Relaxed surfaces of GaSb (F-43m)

Miller indices refer to the conventional cell with roughly a = 6.1 Å. A slab's termination, or an adsorbate's site, needn't be the most stable one. Unless it was free, the lattice is the bulk crystal's, which may come from another functional.

A (110) slab (7 Ga and 7 Sb atoms), relaxed in r2SCAN:
14
Lattice="4.3356 0 0 0 6.1315 0 0 0 27.2868" pbc="T T F"
Sb 2.168 1.643 6.878
Ga 0 0.36 7.64
Ga 2.168 2.944 9.221
Sb 0 4.487 9.331
Sb 2.168 1.46 11.452
Ga 0 6.052 11.492
Ga 2.168 2.974 13.643
Sb 0 4.508 13.643
Sb 2.168 1.46 15.835
Ga 0 6.052 15.795
Sb 0 4.487 17.955
Ga 2.168 2.944 18.065
Ga 0 0.36 19.647
Sb 2.168 1.643 20.409

A (311) slab (16 Ga and 16 Sb atoms), relaxed in r2SCAN with the first 12 atoms held:
32
Lattice="7.5095 0 0 2.5032 8.302 0 0 0 27.6831" pbc="T T F"
Sb 6.258 2.642 11.3
Sb 7.509 6.793 11.3
Ga 5.006 0.755 12.686
Ga 6.258 4.906 12.686
Sb 2.503 1.509 13.148
Sb 3.755 5.66 13.148
Ga 2.503 3.774 14.535
Ga 3.755 7.925 14.535
Sb 6.258 0.377 14.997
Sb 7.509 4.528 14.997
Ga 6.258 2.642 16.384
Ga 7.509 6.793 16.384
Sb 4.802 0.802 7.348
Sb 6.028 4.973 7.361
Ga 8.018 3.404 7.825
Ga 7.322 0.994 7.85
Ga 5.005 2.999 8.884
Ga 6.409 7.127 8.874
Sb 2.525 3.787 9.488
Sb 3.856 7.897 9.477
Ga 2.493 6.068 10.825
Ga 1.273 1.881 10.855
Sb 5.01 7.581 16.809
Sb 3.751 3.367 16.956
Ga 4.014 5.661 18.295
Ga 2.556 1.41 18.383
Sb 8.952 6.37 18.638
Sb 7.466 2.271 18.788
Ga 5.793 0.388 19.642
Ga 7.143 4.772 19.63
Sb 5.124 5.973 20.741
Sb 3.448 0.473 20.761

A (100) slab (10 Ga and 10 Sb atoms), relaxed in r2SCAN:
20
Lattice="6.1315 0 0 0 6.1315 0 0 0 29.6086" pbc="T T F"
Ga 0 0 8.434
Sb 1.768 1.766 8.541
Sb 4.363 4.365 8.541
Ga 3.066 0 10.182
Ga 0 3.066 10.177
Sb 4.606 1.529 11.739
Sb 1.526 4.603 11.739
Ga 0 0 13.278
Ga 3.066 3.066 13.262
Sb 1.537 1.533 14.804
Sb 4.594 4.599 14.804
Ga 3.066 0 16.347
Ga 0 3.066 16.331
Sb 4.606 1.537 17.87
Sb 1.526 4.594 17.87
Ga 0 0 19.431
Ga 3.066 3.066 19.427
Sb 1.768 1.299 21.068
Sb 4.363 4.832 21.068
Ga 0 3.066 21.175

A (331) slab (11 Ga and 11 Sb atoms), relaxed in r2SCAN with the first 10 atoms held:
22
Lattice="4.3356 0 0 2.1678 9.4492 0 0 0 28.6982" pbc="T T F"
Sb 2.168 2.487 11.36
Ga 4.336 0.995 11.712
Sb 4.336 5.968 12.767
Ga 2.168 4.476 13.118
Sb 0 0 14.173
Ga 4.336 7.957 14.525
Sb 2.168 3.481 15.58
Ga 4.336 1.989 15.932
Sb 4.336 6.963 16.987
Ga 2.168 5.471 17.338
Sb 2.168 1.648 6.948
Ga 4.336 0.578 7.964
Sb 4.336 5.049 8.297
Ga 2.168 3.562 8.855
Sb 2.168 8.392 10.032
Ga 4.336 6.829 10.207
Sb 4.336 0.903 18.396
Ga 4.336 8.868 18.845
Ga 4.336 3.001 19.934
Sb 2.168 4.473 19.888
Ga 2.168 6.824 21.063
Sb 4.336 8.235 21.468
